Relaxed structures from a DFT study of an adlayer of atomic P on Ni-terminated δ-Ni2Si(100) (axes b < a < c)

They can include metastable forms and reference structures, such as a clean host or a free molecule. Learned potentials proposed many of the starting structures, and made any amorphous part.

A slab (Ni48P8Si24), relaxed in rev-vdW-DF2 with the first 32 atoms held:
80
Lattice="10.2355 0 0 -0.551 10.2207 0 0 0 22.5" pbc="T T F"
Ni 0.311 1.679 6
Ni 7.85 4.234 6
Ni 5.154 6.789 6
Ni 2.457 9.344 6
Ni 4.737 0.949 6.646
Ni 2.041 3.504 6.646
Ni 9.58 6.059 6.646
Ni 6.883 8.614 6.646
Si 9.008 0.055 6.872
Si 6.311 2.61 6.872
Si 3.615 5.165 6.872
Si 0.918 7.72 6.872
Si 2.542 1.332 7.232
Si -0.155 3.887 7.232
Si 7.384 6.443 7.232
Si 4.687 8.998 7.232
Ni 8.507 2.226 7.459
Ni 5.81 4.782 7.459
Ni 3.114 7.337 7.459
Ni 0.417 9.892 7.459
Ni 6.777 0.401 8.104
Ni 4.081 2.956 8.104
Ni 1.384 5.511 8.104
Ni 8.923 8.067 8.104
Ni 0.762 2.154 8.508
Ni 8.3 4.709 8.508
Ni 5.604 7.264 8.508
Ni 2.907 9.819 8.508
Ni 9.268 0.329 9.154
Ni 6.571 2.884 9.154
Ni 3.874 5.439 9.154
Ni 1.178 7.994 9.154
Si 4.993 1.218 9.287
Si 2.302 3.788 9.325
Si 9.849 6.343 9.32
Si 7.152 8.891 9.325
Si 8.772 2.507 9.699
Si 6.076 5.062 9.699
Si 3.37 7.606 9.726
Si 0.672 10.162 9.726
Ni 2.792 1.593 9.912
Ni 0.098 4.161 9.932
Ni 7.644 6.71 9.932
Ni 4.934 9.262 9.912
Ni 7.267 0.908 10.607
Ni 4.56 3.473 10.607
Ni 1.867 6.031 10.636
Ni 9.416 8.577 10.636
Ni 0.172 1.575 11.125
Ni 7.811 4.193 11.056
Ni 5.058 6.645 11.125
Ni 2.327 9.207 11.156
Ni 4.7 0.909 11.519
Ni 1.94 3.378 11.538
Ni 6.763 8.507 11.538
Ni 9.589 6.069 11.559
Si 6.249 2.545 11.909
Si 3.528 4.998 12.033
Si 8.295 10.18 12.033
Si 2.507 1.156 12.164
Si 9.958 3.906 12.202
Si 7.409 6.321 12.202
Si 0.854 7.652 12.232
Si 4.514 8.953 12.164
Ni 8.447 2.238 12.703
Ni 5.825 4.722 12.703
Ni 3.135 7.218 12.701
Ni 0.297 9.907 12.701
Ni 6.614 0.206 13.019
Ni 3.895 2.783 13.019
Ni 1.367 5.318 13.036
Ni 8.73 8.039 13.036
P 0.23 1.695 13.535
P 5.174 6.708 13.535
P 1.9 3.325 13.929
P 6.712 8.464 13.929
P 6.914 3.245 14.108
P 5.383 1.63 14.248
P 1.751 6.991 14.467
P 0.145 8.513 14.467

A slab (Ni48P8Si24), relaxed in rev-vdW-DF2 with the first 32 atoms held:
80
Lattice="10.2355 0 0 -0.551 10.2207 0 0 0 22.5" pbc="T T F"
Ni 0.311 1.679 6
Ni 7.85 4.234 6
Ni 5.154 6.789 6
Ni 2.457 9.344 6
Ni 4.737 0.949 6.646
Ni 2.041 3.504 6.646
Ni 9.58 6.059 6.646
Ni 6.883 8.614 6.646
Si 9.008 0.055 6.872
Si 6.311 2.61 6.872
Si 3.615 5.165 6.872
Si 0.918 7.72 6.872
Si 2.542 1.332 7.232
Si -0.155 3.887 7.232
Si 7.384 6.443 7.232
Si 4.687 8.998 7.232
Ni 8.507 2.226 7.459
Ni 5.81 4.782 7.459
Ni 3.114 7.337 7.459
Ni 0.417 9.892 7.459
Ni 6.777 0.401 8.104
Ni 4.081 2.956 8.104
Ni 1.384 5.511 8.104
Ni 8.923 8.067 8.104
Ni 0.762 2.154 8.508
Ni 8.3 4.709 8.508
Ni 5.604 7.264 8.508
Ni 2.907 9.819 8.508
Ni 9.268 0.329 9.154
Ni 6.571 2.884 9.154
Ni 3.874 5.439 9.154
Ni 1.178 7.994 9.154
Si 4.995 1.229 9.307
Si 9.848 6.333 9.304
Si 7.136 8.886 9.275
Si 2.314 3.804 9.393
Si 8.785 2.495 9.687
Si 3.361 7.609 9.712
Si 0.682 10.167 9.704
Si 6.053 5.032 9.781
Ni 2.782 1.61 9.912
Ni 0.116 4.163 9.937
Ni 7.632 6.704 9.902
Ni 4.933 9.255 9.909
Ni 7.252 0.933 10.611
Ni 4.512 3.435 10.608
Ni 9.411 8.585 10.621
Ni 1.925 6.015 10.684
Ni 0.262 1.624 11.073
Ni 7.862 4.098 11.053
Ni 5.028 6.731 11.125
Ni 2.318 9.21 11.146
Ni 4.655 0.819 11.515
Ni 9.477 6.022 11.522
Ni 6.845 8.592 11.492
Ni 1.993 3.535 11.674
Si 8.943 0.008 11.938
Si 6.21 2.451 12.049
Si 2.433 1.302 12.141
Si 0.765 7.65 12.068
Si 10.013 3.805 12.182
Si 3.597 5.116 12.244
Si 7.228 6.421 12.16
Si 4.648 8.843 12.176
Ni 5.823 4.668 12.39
Ni 8.493 2.213 12.697
Ni 3.004 7.318 12.748
Ni 0.379 9.913 12.744
Ni 6.622 0.227 13.02
Ni 3.982 2.76 12.999
Ni 8.739 7.939 13.034
Ni 1.049 5.503 13.118
P 7.643 4.157 13.564
P 2.413 9.351 13.57
P 4.629 0.809 13.901
P 9.233 5.935 13.911
P 9.706 0.847 14.101
P 2.344 3.811 14.139
P 7.644 9.448 14.292
P 2.852 5.929 14.495

A slab (Ni48P10Si24), relaxed in rev-vdW-DF2 with the first 32 atoms held:
82
Lattice="10.2355 0 0 -0.551 10.2207 0 0 0 22.5" pbc="T T F"
Ni 0.311 1.679 6
Ni 7.85 4.234 6
Ni 5.154 6.789 6
Ni 2.457 9.344 6
Ni 4.737 0.949 6.646
Ni 2.041 3.504 6.646
Ni 9.58 6.059 6.646
Ni 6.883 8.614 6.646
Si 9.008 0.055 6.872
Si 6.311 2.61 6.872
Si 3.615 5.165 6.872
Si 0.918 7.72 6.872
Si 2.542 1.332 7.232
Si -0.155 3.887 7.232
Si 7.384 6.443 7.232
Si 4.687 8.998 7.232
Ni 8.507 2.226 7.459
Ni 5.81 4.782 7.459
Ni 3.114 7.337 7.459
Ni 0.417 9.892 7.459
Ni 6.777 0.401 8.104
Ni 4.081 2.956 8.104
Ni 1.384 5.511 8.104
Ni 8.923 8.067 8.104
Ni 0.762 2.154 8.508
Ni 8.3 4.709 8.508
Ni 5.604 7.264 8.508
Ni 2.907 9.819 8.508
Ni 9.268 0.329 9.154
Ni 6.571 2.884 9.154
Ni 3.874 5.439 9.154
Ni 1.178 7.994 9.154
Si 5.004 1.231 9.334
Si 2.307 3.784 9.348
Si 9.847 6.341 9.335
Si 7.149 8.895 9.348
Si 8.765 2.504 9.7
Si 6.074 5.054 9.7
Si 3.371 7.615 9.7
Si 0.681 10.164 9.7
Ni 2.796 1.601 9.932
Ni 0.1 4.155 9.932
Ni 7.638 6.711 9.933
Ni 4.942 9.265 9.932
Ni 7.261 0.912 10.612
Ni 4.565 3.466 10.613
Ni 1.867 6.023 10.613
Ni 9.408 8.577 10.613
Ni 0.186 1.546 11.117
Ni 7.761 4.14 11.125
Ni 5.028 6.656 11.117
Ni 2.367 9.25 11.125
Ni 4.705 0.915 11.57
Ni 1.924 3.381 11.598
Ni 9.548 6.026 11.571
Ni 6.766 8.492 11.598
Si 6.269 2.566 12.026
Si 3.478 5.021 11.992
Si 0.876 7.676 12.027
Si 8.32 10.131 11.992
Si 2.486 1.153 12.166
Si 9.905 3.822 12.166
Si 7.328 6.264 12.166
Si 4.511 8.933 12.166
Ni 8.461 2.106 12.721
Ni 5.693 4.729 12.722
Ni 3.068 7.216 12.721
Ni 0.299 9.84 12.722
Ni 6.631 0.236 13.053
Ni 3.923 2.802 13.053
Ni 1.239 5.345 13.053
Ni 8.764 7.913 13.053
P 0.302 1.67 13.539
P 5.145 6.78 13.539
P 1.882 3.337 13.95
P 6.724 8.448 13.95
P 4.912 1.133 14.291
P 9.753 6.242 14.288
P 7.168 1.89 14.608
P 5.544 3.428 14.61
P 1.775 7 14.608
P 0.151 8.538 14.609

A slab (Ni48P10Si24), relaxed in rev-vdW-DF2 with the first 32 atoms held:
82
Lattice="10.2355 0 0 -0.551 10.2207 0 0 0 22.5" pbc="T T F"
Ni 0.311 1.679 6
Ni 7.85 4.234 6
Ni 5.154 6.789 6
Ni 2.457 9.344 6
Ni 4.737 0.949 6.646
Ni 2.041 3.504 6.646
Ni 9.58 6.059 6.646
Ni 6.883 8.614 6.646
Si 9.008 0.055 6.872
Si 6.311 2.61 6.872
Si 3.615 5.165 6.872
Si 0.918 7.72 6.872
Si 2.542 1.332 7.232
Si -0.155 3.887 7.232
Si 7.384 6.443 7.232
Si 4.687 8.998 7.232
Ni 8.507 2.226 7.459
Ni 5.81 4.782 7.459
Ni 3.114 7.337 7.459
Ni 0.417 9.892 7.459
Ni 6.777 0.401 8.104
Ni 4.081 2.956 8.104
Ni 1.384 5.511 8.104
Ni 8.923 8.067 8.104
Ni 0.762 2.154 8.508
Ni 8.3 4.709 8.508
Ni 5.604 7.264 8.508
Ni 2.907 9.819 8.508
Ni 9.268 0.329 9.154
Ni 6.571 2.884 9.154
Ni 3.874 5.439 9.154
Ni 1.178 7.994 9.154
Si 4.998 1.224 9.284
Si 2.301 3.788 9.335
Si 9.847 6.341 9.321
Si 7.153 8.889 9.335
Si 8.768 2.518 9.673
Si 6.087 5.059 9.673
Si 3.378 7.596 9.737
Si 0.662 10.17 9.737
Ni 2.798 1.591 9.907
Ni 0.1 4.156 9.943
Ni 7.639 6.712 9.943
Ni 4.932 9.268 9.907
Ni 7.296 0.891 10.605
Ni 4.542 3.5 10.605
Ni 1.853 6.029 10.629
Ni 9.414 8.562 10.629
Ni 7.786 4.167 11.091
Ni 0.082 1.588 11.173
Ni 5.075 6.555 11.173
Ni 2.302 9.181 11.166
Ni 4.672 0.879 11.512
Ni 1.948 3.334 11.56
Ni 9.566 6.045 11.555
Ni 6.718 8.512 11.56
Si 6.239 2.534 11.802
Si 3.503 4.981 12.039
Si 8.279 10.154 12.039
Si 2.478 1.131 12.147
Si 4.49 8.923 12.147
Si 9.944 3.869 12.202
Si 7.373 6.305 12.202
Si 0.833 7.63 12.235
Ni 3.123 7.191 12.719
Ni 0.271 9.893 12.719
Ni 8.352 2.255 12.842
Ni 5.847 4.629 12.842
Ni 6.601 0.269 13.039
Ni 3.958 2.773 13.039
Ni 1.343 5.291 13.024
Ni 8.705 8.014 13.024
P 0.243 1.683 13.555
P 5.162 6.721 13.555
P 1.872 3.313 13.939
P 6.701 8.436 13.939
P 7.457 3.819 14.293
P 4.907 1.127 14.378
P 1.718 6.96 14.471
P 0.116 8.478 14.471
P 7.168 1.589 14.802
P 5.246 3.411 14.801

A slab (Ni48P10Si24), relaxed in rev-vdW-DF2 with the first 32 atoms held:
82
Lattice="10.2355 0 0 -0.551 10.2207 0 0 0 22.5" pbc="T T F"
Ni 0.311 1.679 6
Ni 7.85 4.234 6
Ni 5.154 6.789 6
Ni 2.457 9.344 6
Ni 4.737 0.949 6.646
Ni 2.041 3.504 6.646
Ni 9.58 6.059 6.646
Ni 6.883 8.614 6.646
Si 9.008 0.055 6.872
Si 6.311 2.61 6.872
Si 3.615 5.165 6.872
Si 0.918 7.72 6.872
Si 2.542 1.332 7.232
Si -0.155 3.887 7.232
Si 7.384 6.443 7.232
Si 4.687 8.998 7.232
Ni 8.507 2.226 7.459
Ni 5.81 4.782 7.459
Ni 3.114 7.337 7.459
Ni 0.417 9.892 7.459
Ni 6.777 0.401 8.104
Ni 4.081 2.956 8.104
Ni 1.384 5.511 8.104
Ni 8.923 8.067 8.104
Ni 0.762 2.154 8.508
Ni 8.3 4.709 8.508
Ni 5.604 7.264 8.508
Ni 2.907 9.819 8.508
Ni 9.268 0.329 9.154
Ni 6.571 2.884 9.154
Ni 3.874 5.439 9.154
Ni 1.178 7.994 9.154
Si 5.006 1.233 9.337
Si 2.304 3.782 9.323
Si 9.837 6.331 9.311
Si 7.146 8.892 9.323
Si 8.772 2.503 9.681
Si 6.072 5.061 9.681
Si 3.394 7.594 9.719
Si 0.659 10.186 9.719
Ni 2.809 1.595 9.92
Ni 0.098 4.151 9.932
Ni 7.634 6.709 9.932
Ni 4.935 9.279 9.92
Ni 7.337 0.865 10.644
Ni 4.514 3.541 10.643
Ni 1.89 5.998 10.628
Ni 9.381 8.598 10.628
Ni 7.772 4.151 11.096
Ni 2.376 9.258 11.062
Ni 0.077 1.542 11.203
Ni 5.029 6.548 11.203
Ni 9.531 6.007 11.546
Ni 4.668 0.875 11.595
Ni 1.945 3.367 11.552
Ni 6.751 8.511 11.552
Si 6.241 2.535 11.765
Si 0.844 7.642 11.919
Si 2.45 1.179 12.153
Si 9.937 3.802 12.177
Si 3.457 5.022 12.157
Si 7.307 6.295 12.177
Si 4.54 8.898 12.153
Si 8.323 10.111 12.157
Ni 3.052 7.29 12.744
Ni 0.374 9.828 12.744
Ni 8.358 2.222 12.855
Ni 5.814 4.632 12.855
Ni 1.214 5.293 13.035
Ni 8.714 7.886 13.035
Ni 6.634 0.238 13.062
Ni 3.926 2.804 13.061
P 0.239 1.579 13.608
P 5.057 6.711 13.608
P 1.835 3.331 13.934
P 6.721 8.399 13.934
P 1.522 8.357 14.116
P 7.469 3.832 14.229
P 4.864 1.082 14.279
P -0.007 6.744 14.252
P 7.12 1.611 14.808
P 5.271 3.363 14.808

A slab (Ni48P12Si24), relaxed in rev-vdW-DF2 with the first 32 atoms held:
84
Lattice="10.2355 0 0 -0.551 10.2207 0 0 0 22.5" pbc="T T F"
Ni 0.311 1.679 6
Ni 7.85 4.234 6
Ni 5.154 6.789 6
Ni 2.457 9.344 6
Ni 4.737 0.949 6.646
Ni 2.041 3.504 6.646
Ni 9.58 6.059 6.646
Ni 6.883 8.614 6.646
Si 9.008 0.055 6.872
Si 6.311 2.61 6.872
Si 3.615 5.165 6.872
Si 0.918 7.72 6.872
Si 2.542 1.332 7.232
Si -0.155 3.887 7.232
Si 7.384 6.443 7.232
Si 4.687 8.998 7.232
Ni 8.507 2.226 7.459
Ni 5.81 4.782 7.459
Ni 3.114 7.337 7.459
Ni 0.417 9.892 7.459
Ni 6.777 0.401 8.104
Ni 4.081 2.956 8.104
Ni 1.384 5.511 8.104
Ni 8.923 8.067 8.104
Ni 0.762 2.154 8.508
Ni 8.3 4.709 8.508
Ni 5.604 7.264 8.508
Ni 2.907 9.819 8.508
Ni 9.268 0.329 9.154
Ni 6.571 2.884 9.154
Ni 3.874 5.439 9.154
Ni 1.178 7.994 9.154
Si 5.008 1.226 9.311
Si 2.309 3.78 9.327
Si 9.834 6.338 9.28
Si 7.143 8.905 9.381
Si 8.758 2.502 9.708
Si 6.076 5.048 9.702
Si 3.38 7.612 9.707
Si 0.683 10.17 9.704
Ni 2.807 1.606 9.925
Ni 0.096 4.154 9.902
Ni 7.626 6.721 9.926
Ni 4.944 9.271 9.955
Ni 1.855 5.998 10.575
Ni 9.381 8.58 10.591
Ni 7.263 0.926 10.661
Ni 4.595 3.445 10.652
Ni 0.197 1.56 11.102
Ni 7.734 4.115 11.147
Ni 5.066 6.667 11.095
Ni 2.422 9.292 11.095
Ni 9.544 6.036 11.498
Ni 4.771 0.962 11.553
Ni 1.924 3.404 11.566
Ni 6.748 8.501 11.667
Si 0.886 7.689 11.922
Si 3.492 5.041 11.95
Si 8.35 10.13 11.984
Si 9.922 3.864 12.132
Si 2.544 1.167 12.164
Si 6.276 2.561 12.17
Si 7.354 6.249 12.152
Si 4.496 9.001 12.221
Ni 3.051 7.227 12.614
Ni 8.532 2.146 12.694
Ni 5.695 4.755 12.724
Ni 0.351 9.829 12.659
Ni 1.223 5.399 13.013
Ni 8.86 7.89 13.042
Ni 6.698 0.285 13.136
Ni 3.858 2.859 13.056
P 0.381 1.65 13.481
P 5.126 6.824 13.484
P 1.849 3.409 13.939
P 6.881 8.393 13.993
P 9.858 6.303 14.394
P 7.447 2.232 14.629
P 1.855 7.033 14.579
P 0.242 8.576 14.593
P 4.314 10.199 14.588
P 5.62 3.501 14.666
P 4.061 2.014 15.133
P 6.891 0.129 15.399

A slab (Ni48P12Si24), relaxed in rev-vdW-DF2 with the first 32 atoms held:
84
Lattice="10.2355 0 0 -0.551 10.2207 0 0 0 22.5" pbc="T T F"
Ni 0.311 1.679 6
Ni 7.85 4.234 6
Ni 5.154 6.789 6
Ni 2.457 9.344 6
Ni 4.737 0.949 6.646
Ni 2.041 3.504 6.646
Ni 9.58 6.059 6.646
Ni 6.883 8.614 6.646
Si 9.008 0.055 6.872
Si 6.311 2.61 6.872
Si 3.615 5.165 6.872
Si 0.918 7.72 6.872
Si 2.542 1.332 7.232
Si -0.155 3.887 7.232
Si 7.384 6.443 7.232
Si 4.687 8.998 7.232
Ni 8.507 2.226 7.459
Ni 5.81 4.782 7.459
Ni 3.114 7.337 7.459
Ni 0.417 9.892 7.459
Ni 6.777 0.401 8.104
Ni 4.081 2.956 8.104
Ni 1.384 5.511 8.104
Ni 8.923 8.067 8.104
Ni 0.762 2.154 8.508
Ni 8.3 4.709 8.508
Ni 5.604 7.264 8.508
Ni 2.907 9.819 8.508
Ni 9.268 0.329 9.154
Ni 6.571 2.884 9.154
Ni 3.874 5.439 9.154
Ni 1.178 7.994 9.154
Si 2.264 3.776 9.238
Si 5 1.218 9.293
Si 7.149 8.861 9.332
Si 9.822 6.326 9.439
Si 8.76 2.491 9.726
Si 6.061 5.071 9.724
Si 3.379 7.625 9.687
Si 0.702 10.16 9.71
Ni 2.795 1.608 9.896
Ni 4.949 9.259 9.918
Ni 0.067 4.148 10.036
Ni 7.636 6.699 10.082
Ni 7.247 0.86 10.573
Ni 4.541 3.428 10.56
Ni 1.835 6.021 10.555
Ni 9.415 8.574 10.607
Ni 0.299 1.652 11.041
Ni 7.782 4.175 11.022
Ni 5.122 6.81 11.09
Ni 2.364 9.168 11.231
Ni 4.664 0.904 11.539
Ni 2.064 3.557 11.474
Ni 6.947 8.659 11.622
Si 3.6 5.2 11.831
Ni 9.492 5.932 11.789
Si 9.029 0.043 11.942
Si 6.212 2.529 11.934
Si 0.844 7.593 11.897
Si 2.521 1.427 12.151
Si 4.745 8.971 12.163
Ni 8.412 2.194 12.443
Si 0.004 3.753 12.413
Ni 5.779 4.712 12.435
Si 7.32 6.565 12.435
Ni 0.453 10.1 12.728
Ni 1.505 5.528 13
Ni 3.371 7.367 12.987
Ni 6.553 0.404 13.07
Ni 3.953 2.973 13.062
Ni 9.063 8.176 13.115
P 8.114 4.468 13.292
P 2.43 9.345 13.623
P 0.034 1.697 13.753
P 5.309 6.499 13.833
P 4.525 0.94 13.959
P 7.364 9.21 14.277
P 8.2 1.173 14.604
P 0.164 6.727 14.61
P 2.742 4.159 14.72
P 4.99 4.38 14.655
P 0.383 8.949 14.749
P 2.434 6.391 14.829

A slab (Ni48P12Si24), relaxed in rev-vdW-DF2 with the first 32 atoms held:
84
Lattice="10.2355 0 0 -0.551 10.2207 0 0 0 22.5" pbc="T T F"
Ni 0.311 1.679 6
Ni 7.85 4.234 6
Ni 5.154 6.789 6
Ni 2.457 9.344 6
Ni 4.737 0.949 6.646
Ni 2.041 3.504 6.646
Ni 9.58 6.059 6.646
Ni 6.883 8.614 6.646
Si 9.008 0.055 6.872
Si 6.311 2.61 6.872
Si 3.615 5.165 6.872
Si 0.918 7.72 6.872
Si 2.542 1.332 7.232
Si -0.155 3.887 7.232
Si 7.384 6.443 7.232
Si 4.687 8.998 7.232
Ni 8.507 2.226 7.459
Ni 5.81 4.782 7.459
Ni 3.114 7.337 7.459
Ni 0.417 9.892 7.459
Ni 6.777 0.401 8.104
Ni 4.081 2.956 8.104
Ni 1.384 5.511 8.104
Ni 8.923 8.067 8.104
Ni 0.762 2.154 8.508
Ni 8.3 4.709 8.508
Ni 5.604 7.264 8.508
Ni 2.907 9.819 8.508
Ni 9.268 0.329 9.154
Ni 6.571 2.884 9.154
Ni 3.874 5.439 9.154
Ni 1.178 7.994 9.154
Si 4.983 1.21 9.222
Si 9.825 6.321 9.222
Si 2.302 3.775 9.387
Si 7.145 8.885 9.387
Si 8.756 2.513 9.714
Si 6.076 5.045 9.737
Si 3.363 7.624 9.714
Si 0.683 10.155 9.737
Ni 2.794 1.59 9.965
Ni 0.098 4.159 9.957
Ni 7.636 6.7 9.965
Ni 4.94 9.269 9.957
Ni 7.279 0.866 10.579
Ni 4.501 3.488 10.608
Ni 1.886 5.977 10.579
Ni 9.344 8.598 10.608
Ni 0.212 1.608 11.02
Ni 5.055 6.718 11.02
Ni 7.896 4.259 11.114
Ni 2.503 9.369 11.114
Ni 4.814 1.052 11.442
Ni 9.657 6.162 11.442
Ni 1.951 3.384 11.669
Ni 6.794 8.494 11.669
Si 6.375 2.647 11.936
Si 0.981 7.758 11.936
Si 3.506 5.082 12.066
Si 8.348 10.193 12.066
Si 2.707 1.258 12.313
Si 9.99 4.013 12.268
Si 7.549 6.369 12.313
Si 4.596 9.123 12.268
Ni 5.812 4.851 12.489
Ni 0.418 9.961 12.489
Ni 8.55 2.208 12.618
Ni 3.157 7.318 12.618
Ni 6.737 0.425 12.946
Ni 1.344 5.535 12.946
Ni 4.163 2.969 13.012
Ni 9.005 8.079 13.012
P 0.601 2.007 13.282
P 5.443 7.117 13.282
P 5.967 3.836 14.466
P 0.574 8.947 14.466
P 7.299 2.029 14.602
P 1.906 7.139 14.602
P 3.802 1.32 14.666
P 8.644 6.43 14.666
P 5.848 0.406 14.989
P 0.455 5.517 14.989
P 3.918 3.428 15.191
P 8.76 8.538 15.191

A slab (Ni48P12Si24), relaxed in rev-vdW-DF2 with the first 32 atoms held:
84
Lattice="10.2355 0 0 -0.551 10.2207 0 0 0 22.5" pbc="T T F"
Ni 0.311 1.679 6
Ni 7.85 4.234 6
Ni 5.154 6.789 6
Ni 2.457 9.344 6
Ni 4.737 0.949 6.646
Ni 2.041 3.504 6.646
Ni 9.58 6.059 6.646
Ni 6.883 8.614 6.646
Si 9.008 0.055 6.872
Si 6.311 2.61 6.872
Si 3.615 5.165 6.872
Si 0.918 7.72 6.872
Si 2.542 1.332 7.232
Si -0.155 3.887 7.232
Si 7.384 6.443 7.232
Si 4.687 8.998 7.232
Ni 8.507 2.226 7.459
Ni 5.81 4.782 7.459
Ni 3.114 7.337 7.459
Ni 0.417 9.892 7.459
Ni 6.777 0.401 8.104
Ni 4.081 2.956 8.104
Ni 1.384 5.511 8.104
Ni 8.923 8.067 8.104
Ni 0.762 2.154 8.508
Ni 8.3 4.709 8.508
Ni 5.604 7.264 8.508
Ni 2.907 9.819 8.508
Ni 9.268 0.329 9.154
Ni 6.571 2.884 9.154
Ni 3.874 5.439 9.154
Ni 1.178 7.994 9.154
Si 5.001 1.235 9.313
Si 9.844 6.329 9.281
Si 7.144 8.897 9.327
Si 2.316 3.779 9.374
Si 8.758 2.505 9.703
Si 6.072 5.047 9.708
Si 3.377 7.618 9.703
Si 0.677 10.173 9.707
Ni 0.109 4.143 9.925
Ni 7.636 6.707 9.902
Ni 4.946 9.278 9.924
Ni 2.8 1.603 9.953
Ni 1.87 5.996 10.59
Ni 9.383 8.561 10.575
Ni 7.236 0.941 10.653
Ni 4.58 3.469 10.662
Ni 0.193 1.584 11.102
Ni 7.734 4.107 11.15
Ni 5.04 6.667 11.102
Ni 2.405 9.306 11.096
Ni 9.555 6.018 11.499
Ni 4.744 0.982 11.554
Ni 6.786 8.49 11.566
Ni 1.937 3.368 11.658
Si 0.885 7.684 11.922
Si 3.476 5.051 11.984
Si 8.338 10.144 11.952
Si 7.366 6.28 12.132
Si 2.547 1.143 12.218
Si 6.261 2.568 12.174
Si 9.889 3.84 12.15
Si 4.519 8.989 12.163
Ni 0.309 9.821 12.615
Ni 8.485 2.107 12.728
Ni 5.726 4.799 12.699
Ni 3.052 7.265 12.66
Ni 1.208 5.437 13.041
Ni 8.815 7.897 13.011
Ni 6.689 0.172 13.054
Ni 3.96 2.869 13.136
P 0.339 1.641 13.499
P 5.121 6.857 13.479
P 6.797 8.418 13.94
P 1.811 3.483 13.985
P 9.803 6.348 14.39
P 3.75 1.023 14.587
P 5.86 3.718 14.632
P 1.808 7.088 14.593
P 0.179 8.614 14.578
P 7.226 1.961 14.668
P 5.824 0.323 15.127
P 3.786 3.054 15.4

A slab (Ni48P14Si24), relaxed in rev-vdW-DF2 with the first 32 atoms held:
86
Lattice="10.2355 0 0 -0.551 10.2207 0 0 0 22.5" pbc="T T F"
Ni 0.311 1.679 6
Ni 7.85 4.234 6
Ni 5.154 6.789 6
Ni 2.457 9.344 6
Ni 4.737 0.949 6.646
Ni 2.041 3.504 6.646
Ni 9.58 6.059 6.646
Ni 6.883 8.614 6.646
Si 9.008 0.055 6.872
Si 6.311 2.61 6.872
Si 3.615 5.165 6.872
Si 0.918 7.72 6.872
Si 2.542 1.332 7.232
Si -0.155 3.887 7.232
Si 7.384 6.443 7.232
Si 4.687 8.998 7.232
Ni 8.507 2.226 7.459
Ni 5.81 4.782 7.459
Ni 3.114 7.337 7.459
Ni 0.417 9.892 7.459
Ni 6.777 0.401 8.104
Ni 4.081 2.956 8.104
Ni 1.384 5.511 8.104
Ni 8.923 8.067 8.104
Ni 0.762 2.154 8.508
Ni 8.3 4.709 8.508
Ni 5.604 7.264 8.508
Ni 2.907 9.819 8.508
Ni 9.268 0.329 9.154
Ni 6.571 2.884 9.154
Ni 3.874 5.439 9.154
Ni 1.178 7.994 9.154
Si 4.982 1.206 9.23
Si 9.824 6.317 9.23
Si 2.303 3.78 9.392
Si 7.145 8.891 9.392
Si 8.753 2.511 9.726
Si 6.082 5.043 9.726
Si 3.36 7.622 9.726
Si 0.688 10.153 9.726
Ni 2.803 1.603 9.958
Ni 0.101 4.163 9.958
Ni 7.645 6.713 9.958
Ni 4.943 9.273 9.958
Ni 7.287 0.849 10.618
Ni 4.5 3.49 10.618
Ni 1.894 5.959 10.618
Ni 9.342 8.6 10.618
Ni 0.258 1.623 10.975
Ni 5.1 6.733 10.975
Ni 7.923 4.311 11.081
Ni 2.53 9.421 11.081
Ni 4.851 1.068 11.473
Ni 9.693 6.179 11.473
Ni 1.95 3.408 11.689
Ni 6.792 8.518 11.689
Si 6.392 2.695 11.855
Si 0.999 7.805 11.855
Si 3.516 5.061 12.081
Si 8.358 10.171 12.08
Si 2.706 1.282 12.284
Si -0.214 4.049 12.283
Si 7.549 6.392 12.284
Si 4.628 9.159 12.283
Ni 8.581 2.232 12.445
Ni 5.812 4.856 12.446
Ni 3.188 7.342 12.445
Ni 0.419 9.967 12.446
Ni 6.803 0.528 13.078
Ni 4.207 2.989 13.078
Ni 1.41 5.639 13.078
Ni 9.049 8.099 13.078
P 0.614 1.998 13.249
P 5.456 7.109 13.249
P 7.62 2.393 14.454
P 6.025 3.905 14.455
P 2.227 7.504 14.454
P 0.632 9.016 14.455
P 3.57 1.331 14.603
P -0.211 4.914 14.604
P 8.412 6.441 14.603
P 4.631 10.024 14.604
P 7.155 0.426 15.315
P 4.086 3.334 15.316
P 1.762 5.537 15.315
P 8.928 8.444 15.316
